Relaxed structures from a DFT study of these cases:
- Fe (Im-3m)
- pseudomorphic Fe on Ag(100)

They can include metastable forms and reference structures, such as a clean host or a free molecule. Learned potentials proposed many of the starting structures, and made any amorphous part.

Whole layers (Ag9Fe, net moment 3.2 μB), relaxed in r2SCAN+rVV10 with the first 2 atoms held:
10
Lattice="2.8829 0 0 0 2.8829 0 0 0 38.3" pbc="T T F"
Ag 0 0 2
Ag 1.441 1.441 4.039
Ag 0 0 6.087
Ag 1.441 1.441 8.133
Ag 0 0 10.176
Ag 1.441 1.441 12.218
Ag 0 0 14.262
Ag 1.441 1.441 16.305
Ag 0 0 18.363
Fe 1.441 1.441 20.194

Whole layers (Ag9Fe, net moment 3.1 μB), relaxed in PBEsol with the first 2 atoms held:
10
Lattice="2.8668 0 0 0 2.8668 0 0 0 38.0859" pbc="T T F"
Ag 0 0 1.989
Ag 1.433 1.433 4.016
Ag 0 0 6.049
Ag 1.433 1.433 8.081
Ag 0 0 10.11
Ag 1.433 1.433 12.139
Ag 0 0 14.168
Ag 1.433 1.433 16.199
Ag 0 0 18.238
Fe 1.433 1.433 20.001

Whole layers (Ag9Fe, net moment 3.1 μB), relaxed in rev-vdW-DF2 with the first 2 atoms held:
10
Lattice="2.9051 0 0 0 2.9051 0 0 0 38.5961" pbc="T T F"
Ag 0 0 2.015
Ag 1.453 1.453 4.07
Ag 0 0 6.13
Ag 1.453 1.453 8.191
Ag 0 0 10.247
Ag 1.453 1.453 12.303
Ag 0 0 14.36
Ag 1.453 1.453 16.418
Ag 0 0 18.487
Fe 1.453 1.453 20.277

Whole layers (Ag9Fe, net moment 3.1 μB), relaxed in RPBE with the first 2 atoms held:
10
Lattice="2.9775 0 0 0 2.9775 0 0 0 39.5578" pbc="T T F"
Ag 0 0 2.066
Ag 1.489 1.489 4.171
Ag 0 0 6.283
Ag 1.489 1.489 8.396
Ag 0 0 10.504
Ag 1.489 1.489 12.612
Ag 0 0 14.722
Ag 1.489 1.489 16.834
Ag 0 0 18.953
Fe 1.489 1.489 20.762

Whole layers (Ag9Fe2, net moment 6 μB), relaxed in r2SCAN+rVV10 with the first 2 atoms held:
11
Lattice="2.8829 0 0 0 2.8829 0 0 0 38.3" pbc="T T F"
Ag 0 0 2
Ag 1.441 1.441 4.039
Ag 0 0 6.086
Ag 1.441 1.441 8.133
Ag 0 0 10.174
Ag 1.441 1.441 12.216
Ag 0 0 14.257
Ag 1.441 1.441 16.3
Ag 0 0 18.341
Fe 1.441 1.441 20.205
Fe 2.882 2.882 21.485

Whole layers (Ag9Fe2, net moment 5.5 μB), relaxed in PBEsol with the first 2 atoms held:
11
Lattice="2.8668 0 0 0 2.8668 0 0 0 38.0859" pbc="T T F"
Ag 0 0 1.989
Ag 1.433 1.433 4.016
Ag 0 0 6.049
Ag 1.433 1.433 8.081
Ag 0 0 10.111
Ag 1.433 1.433 12.141
Ag 0 0 14.171
Ag 1.433 1.433 16.202
Ag 0 0 18.232
Fe 1.433 1.433 20.065
Fe 0 0 21.276

Whole layers (Ag9Fe2, net moment 5.6 μB), relaxed in rev-vdW-DF2 with the first 2 atoms held:
11
Lattice="2.9051 0 0 0 2.9051 0 0 0 38.5961" pbc="T T F"
Ag 0 0 2.015
Ag 1.453 1.453 4.07
Ag 0 0 6.13
Ag 1.453 1.453 8.191
Ag 0 0 10.249
Ag 1.453 1.453 12.306
Ag 0 0 14.363
Ag 1.453 1.453 16.422
Ag 0 0 18.48
Fe 1.453 1.453 20.337
Fe 0 0 21.554

Whole layers (Ag9Fe2, net moment 5.7 μB), relaxed in RPBE with the first 2 atoms held:
11
Lattice="2.9775 0 0 0 2.9775 0 0 0 39.5578" pbc="T T F"
Ag 0 0 2.066
Ag 1.489 1.489 4.171
Ag 0 0 6.283
Ag 1.488 1.488 8.396
Ag 2.977 2.977 10.504
Ag 1.488 1.488 12.613
Ag 2.977 2.977 14.721
Ag 1.488 1.488 16.833
Ag 2.977 2.977 18.94
Fe 1.488 1.488 20.832
Fe 2.976 2.976 22.054

Whole layers (Ag9Fe3, net moment 8.8 μB), relaxed in r2SCAN+rVV10 with the first 2 atoms held:
12
Lattice="2.8829 0 0 0 2.8829 0 0 0 38.3" pbc="T T F"
Ag 0 0 2
Ag 1.441 1.441 4.039
Ag 0 0 6.086
Ag 1.442 1.442 8.132
Ag 0.001 0.001 10.173
Ag 1.443 1.443 12.215
Ag 0.002 0.002 14.255
Ag 1.443 1.443 16.299
Ag 0.001 0.001 18.337
Fe 1.442 1.442 20.166
Fe 0 0 21.544
Fe 1.442 1.442 22.872

Whole layers (Ag9Fe3, net moment 8.1 μB), relaxed in PBEsol with the first 2 atoms held:
12
Lattice="2.8668 0 0 0 2.8668 0 0 0 38.0859" pbc="T T F"
Ag 0 0 1.989
Ag 1.433 1.433 4.016
Ag 0 0 6.049
Ag 1.433 1.433 8.082
Ag 0 0 10.112
Ag 1.434 1.434 12.142
Ag 0 0 14.17
Ag 1.434 1.434 16.203
Ag 0 0 18.232
Fe 1.434 1.434 20.029
Fe 0.001 0.001 21.375
Fe 1.434 1.434 22.674

Whole layers (Ag9Fe3, net moment 8.2 μB), relaxed in rev-vdW-DF2 with the first 2 atoms held:
12
Lattice="2.9051 0 0 0 2.9051 0 0 0 38.5961" pbc="T T F"
Ag 0 0 2.015
Ag 1.453 1.453 4.07
Ag 0 0 6.131
Ag 1.453 1.453 8.193
Ag 0 0 10.25
Ag 1.453 1.453 12.308
Ag 0 0 14.364
Ag 1.453 1.453 16.424
Ag 0 0 18.48
Fe 1.453 1.453 20.297
Fe 0 0 21.642
Fe 1.453 1.453 22.945

Whole layers (Ag9Fe3, net moment 8.4 μB), relaxed in RPBE with the first 2 atoms held:
12
Lattice="2.9775 0 0 0 2.9775 0 0 0 39.5578" pbc="T T F"
Ag 0 0 2.066
Ag 1.489 1.489 4.171
Ag 0 0 6.283
Ag 1.489 1.489 8.397
Ag 0 0 10.505
Ag 1.489 1.489 12.614
Ag 0 0 14.723
Ag 1.489 1.489 16.836
Ag 0 0 18.941
Fe 1.489 1.489 20.788
Fe 0 0 22.139
Fe 1.489 1.489 23.443

Whole layers (Ag9Fe, net moment 3.1 μB), relaxed in r2SCAN+rVV10 with the first 2 atoms held:
10
Lattice="2.8829 0 0 0 2.8829 0 0 0 38.3" pbc="T T F"
Ag 0 0 2
Ag 1.441 1.441 4.039
Ag 0 0 6.086
Ag 1.441 1.441 8.132
Ag 0 0 10.173
Ag 1.441 1.441 12.216
Ag 0 0 14.254
Ag 1.441 1.441 16.306
Fe 0 0 18.176
Ag 1.441 1.441 20.001

Whole layers (Ag9Fe, net moment 2.9 μB), relaxed in PBEsol with the first 2 atoms held:
10
Lattice="2.8668 0 0 0 2.8668 0 0 0 38.0859" pbc="T T F"
Ag 0 0 1.989
Ag 1.433 1.433 4.016
Ag 0 0 6.048
Ag 1.433 1.433 8.082
Ag 0 0 10.112
Ag 1.433 1.433 12.142
Ag 0 0 14.17
Ag 1.434 1.434 16.206
Fe 0 0 18.014
Ag 1.434 1.434 19.775

Whole layers (Ag9Fe, net moment 2.9 μB), relaxed in rev-vdW-DF2 with the first 2 atoms held:
10
Lattice="2.9051 0 0 0 2.9051 0 0 0 38.5961" pbc="T T F"
Ag 0 0 2.015
Ag 1.453 1.453 4.07
Ag 0 0 6.13
Ag 1.453 1.453 8.19
Ag 0 0 10.248
Ag 1.453 1.453 12.305
Ag 0 0 14.362
Ag 1.453 1.453 16.426
Fe 0 0 18.254
Ag 1.453 1.453 20.041

Whole layers (Ag9Fe, net moment 3 μB), relaxed in RPBE with the first 2 atoms held:
10
Lattice="2.9775 0 0 0 2.9775 0 0 0 39.5578" pbc="T T F"
Ag 0 0 2.066
Ag 1.489 1.489 4.171
Ag 0 0 6.284
Ag 1.489 1.489 8.398
Ag 0 0 10.508
Ag 1.489 1.489 12.619
Ag 0 0 14.727
Ag 1.489 1.489 16.846
Fe 0 0 18.712
Ag 1.489 1.489 20.541
